Relaxed structures: 4H SiC(10-10) on I41/a SrAu2O4(100)

2 cells of SiC(10-10) on 1 of SrAu2O4(100), with [1-210] along [010]; the film is strained by +1.4% and +0.4% in the plane and −0.2% along its normal. The learned potential PET-MAD placed the film on the substrate, for up to three pairs of terminations. DFT then relaxed up to 6 Å on each side of the interface, with the rest of the substrate held and the rest of the film rigid, and the same atoms of each slab alone.

The interface (24 Au, 56 C, 48 O, 56 Si and 12 Sr atoms), relaxed in r2SCAN+rVV10:
196
Lattice="6.1756 0 0 0 10.201 0 0 0 50.4" pbc="T T F"
O 0.914 8 6.763
Au 6.035 6.366 7
O 5.31 4.56 7.208
O 4.328 7.287 7.414
O 1.248 0.521 7.753
Sr 6.114 2.442 8.371
Au 1.55 8.918 8.41
Sr 3.256 5.217 8.457
Au 4.583 8.946 8.45
O 4.748 0.519 9.334
O 1.825 7.109 9.318
O 3.986 3.057 9.725
O 0.998 4.581 9.707
Au 3.018 1.291 9.929
Au 0.085 6.352 9.954
O 5.341 8.123 10.201
O 2.163 9.704 10.171
O 1.278 2.072 10.556
O 4.486 5.605 10.581
Sr 0 0.019 11.472
Au 1.546 3.822 11.48
Au 4.639 3.819 11.48
Sr 3.086 7.666 11.497
O 4.836 2.052 12.409
O 1.748 5.599 12.409
O 0.922 8.149 12.826
O 4.01 9.703 12.826
Au 3.088 1.275 13.03
Au 0 6.376 13.03
O 2.166 3.049 13.234
O 5.253 4.602 13.234
O 1.34 0.498 13.652
O 4.428 7.152 13.652
Sr 0 2.55 14.574
Sr 3.088 5.101 14.574
Au 1.544 8.926 14.574
Au 4.632 8.926 14.574
O 4.836 0.498 15.496
O 1.748 7.152 15.496
O 4.01 3.049 15.914
O 0.922 4.602 15.914
Au 3.088 1.275 16.118
Au 0 6.376 16.118
O 5.253 8.149 16.322
O 2.166 9.703 16.322
O 1.34 2.052 16.74
O 4.428 5.599 16.74
Sr 0 0 17.662
Au 1.544 3.825 17.662
Au 4.632 3.825 17.662
Sr 3.088 7.651 17.662
O 4.836 2.052 18.584
O 1.748 5.599 18.584
O 0.922 8.149 19.002
O 4.01 9.703 19.002
Au 3.088 1.275 19.206
Au 0 6.376 19.206
O 2.166 3.049 19.41
O 5.253 4.602 19.41
O 1.348 0.509 19.841
O 4.429 7.157 19.817
Au 1.537 8.928 20.73
Au 4.657 8.926 20.732
Sr 6.161 2.548 20.777
Sr 3.108 5.018 20.764
O 1.724 7.108 21.565
O 4.907 0.463 21.72
O 0.888 4.572 22.103
O 4.167 2.965 22.281
Au 6.163 6.387 22.271
Au 3.184 1.251 22.368
O 5.311 8.171 22.441
O 2.093 9.713 22.501
O 1.453 2.041 22.934
O 4.377 5.704 22.871
Sr 2.983 7.638 23.598
Au 1.677 3.819 23.778
Sr 6.147 0.165 23.938
Au 4.801 4.277 24.194
O 1.69 5.648 24.544
O 4.757 8.532 24.967
Au 2.982 0.591 25.065
O 5.742 2.821 25.363
O 2.678 2.939 25.353
Si 4.59 5.76 26.103
C 4.614 7.756 26.057
Si 1.501 5.93 26.156
C 1.483 7.748 26.197
Si 6.006 3.273 26.929
Si 2.903 3.325 26.952
C 3.026 5.204 27.004
C 6.133 5.188 26.988
Si 6.168 8.417 27.027
C 3.002 0.036 27.053
C 6.09 0.045 27.098
Si 2.946 8.383 27.054
Si 1.436 0.735 27.849
Si 4.553 0.754 27.808
C 1.39 2.646 27.834
C 4.468 2.661 27.829
Si 3.026 5.833 28.783
Si 6.111 5.831 28.772
C 3.037 7.732 28.808
C 6.112 7.732 28.801
C 4.548 0.095 29.64
Si 1.435 3.274 29.623
Si 4.523 3.275 29.623
C 1.473 5.179 29.649
C 1.47 0.093 29.659
C 4.563 5.182 29.651
Si 1.474 8.39 29.661
Si 4.568 8.394 29.656
Si 3.005 0.736 30.524
Si 6.095 0.733 30.519
C 2.986 2.646 30.523
C 6.074 2.643 30.521
Si 1.467 5.83 31.422
Si 4.555 5.83 31.422
C 1.467 7.744 31.425
C 4.555 7.744 31.425
C 3.012 0.085 32.306
C 6.099 0.085 32.306
Si 3.011 3.278 32.303
Si 6.099 3.278 32.303
C 3.012 5.186 32.305
C 6.099 5.186 32.305
Si 3.011 8.379 32.308
Si 6.098 8.379 32.308
Si 1.468 0.729 33.19
Si 4.555 0.729 33.19
C 1.468 2.643 33.187
C 4.556 2.643 33.187
Si 3.011 5.83 34.08
Si 6.098 5.83 34.08
C 3.011 7.744 34.082
C 6.098 7.744 34.082
C 1.468 0.085 34.964
C 4.556 0.085 34.964
Si 1.467 3.278 34.961
Si 4.555 3.278 34.961
C 1.468 5.186 34.963
C 4.556 5.186 34.963
Si 1.467 8.379 34.966
Si 4.555 8.379 34.966
Si 3.011 0.729 35.848
Si 6.099 0.729 35.848
C 3.012 2.643 35.844
C 6.1 2.643 35.844
Si 1.467 5.83 36.737
Si 4.555 5.83 36.737
C 1.467 7.744 36.74
C 4.555 7.744 36.74
C 3.012 0.085 37.622
C 6.099 0.085 37.622
Si 3.011 3.278 37.619
Si 6.099 3.278 37.619
C 3.012 5.186 37.62
C 6.099 5.186 37.62
Si 3.011 8.379 37.623
Si 6.098 8.379 37.623
Si 1.468 0.729 38.505
Si 4.555 0.729 38.505
C 1.468 2.643 38.502
C 4.556 2.643 38.502
Si 3.01 5.797 39.404
Si 6.098 5.797 39.404
C 3.011 7.732 39.403
C 6.099 7.732 39.403
Si 1.467 8.365 40.243
Si 4.555 8.365 40.243
C 1.468 0.06 40.309
C 4.556 0.06 40.309
Si 1.466 3.279 40.287
Si 4.554 3.279 40.287
C 1.467 5.183 40.262
C 4.555 5.183 40.262
Si 3.012 0.778 41.123
Si 6.1 0.778 41.123
C 3.01 2.634 41.146
C 6.098 2.634 41.146
Si 1.463 5.75 42.121
Si 4.551 5.75 42.121
C 1.464 7.706 42.059
C 4.552 7.706 42.059
C 3.007 5.139 42.828
C 6.095 5.139 42.828
Si 3.007 8.364 42.772
Si 6.095 8.364 42.772
Si 3.01 3.333 43.044
Si 6.098 3.333 43.044
C 3.012 10.18 43.056
C 6.1 10.18 43.056
Si 1.467 0.845 43.611
Si 4.554 0.845 43.611
C 1.467 2.556 43.649
C 4.555 2.556 43.649

The strained slab of 4H SiC(10-10) alone (56 C and 56 Si atoms), relaxed in r2SCAN+rVV10:
112
Lattice="6.1756 0 0 0 10.201 0 0 0 30.72" pbc="T T F"
Si 1.444 5.926 6.694
Si 4.532 5.926 6.694
C 1.444 7.644 6.657
C 4.532 7.644 6.657
C 2.988 5.06 7.269
C 6.076 5.06 7.269
Si 2.988 8.428 7.281
Si 6.076 8.428 7.281
C 2.988 0.071 7.438
C 6.076 0.072 7.438
Si 2.988 3.219 7.543
Si 6.076 3.219 7.542
Si 1.445 0.648 8.203
Si 4.532 0.648 8.203
C 1.444 2.582 8.273
C 4.532 2.582 8.273
Si 2.988 5.864 9.17
Si 6.076 5.864 9.17
C 2.988 7.741 9.158
C 6.076 7.741 9.159
C 1.444 5.165 10.017
C 4.532 5.165 10.017
Si 1.445 8.378 10.034
Si 4.532 8.378 10.034
C 1.445 0.081 10.051
C 4.533 0.08 10.051
Si 1.445 3.267 10.075
Si 4.532 3.267 10.075
Si 2.989 0.693 10.917
Si 6.076 0.694 10.917
C 2.988 2.626 10.926
C 6.076 2.626 10.925
Si 1.444 5.822 11.82
Si 4.532 5.822 11.82
C 1.444 7.736 11.823
C 4.532 7.736 11.823
C 2.989 0.078 12.704
C 6.077 0.078 12.704
Si 2.989 3.271 12.702
Si 6.076 3.271 12.702
C 2.989 5.178 12.703
C 6.077 5.178 12.703
Si 2.988 8.371 12.706
Si 6.076 8.371 12.706
Si 1.445 0.722 13.588
Si 4.533 0.722 13.588
C 1.445 2.635 13.585
C 4.533 2.635 13.585
Si 2.988 5.822 14.478
Si 6.076 5.822 14.478
C 2.988 7.736 14.48
C 6.076 7.736 14.48
C 1.445 0.078 15.362
C 4.533 0.078 15.362
Si 1.445 3.271 15.359
Si 4.532 3.271 15.359
C 1.445 5.178 15.361
C 4.533 5.178 15.361
Si 1.444 8.371 15.364
Si 4.532 8.371 15.364
Si 2.989 0.722 16.246
Si 6.077 0.722 16.246
C 2.989 2.635 16.243
C 6.077 2.635 16.243
Si 1.444 5.822 17.135
Si 4.532 5.822 17.135
C 1.444 7.736 17.138
C 4.532 7.736 17.138
C 2.989 0.078 18.02
C 6.077 0.078 18.02
Si 2.989 3.271 18.017
Si 6.076 3.271 18.017
C 2.989 5.178 18.018
C 6.077 5.178 18.018
Si 2.988 8.371 18.021
Si 6.076 8.371 18.021
Si 1.445 0.722 18.903
Si 4.533 0.722 18.903
C 1.445 2.635 18.9
C 4.533 2.635 18.9
Si 2.988 5.79 19.802
Si 6.076 5.79 19.802
C 2.989 7.725 19.801
C 6.077 7.725 19.801
Si 1.444 8.358 20.641
Si 4.532 8.358 20.641
C 1.446 0.053 20.707
C 4.534 0.053 20.707
Si 1.443 3.272 20.685
Si 4.531 3.272 20.685
C 1.445 5.175 20.66
C 4.533 5.175 20.66
Si 2.99 0.77 21.521
Si 6.077 0.77 21.521
C 2.988 2.627 21.544
C 6.075 2.627 21.544
Si 1.44 5.742 22.52
Si 4.528 5.742 22.52
C 1.441 7.698 22.457
C 4.529 7.698 22.457
C 2.984 5.132 23.226
C 6.072 5.132 23.226
Si 2.985 8.356 23.17
Si 6.072 8.356 23.17
Si 2.987 3.326 23.442
Si 6.075 3.326 23.442
C 2.989 10.172 23.454
C 6.077 10.172 23.454
Si 1.444 0.837 24.009
Si 4.532 0.837 24.009
C 1.444 2.548 24.047
C 4.532 2.548 24.047
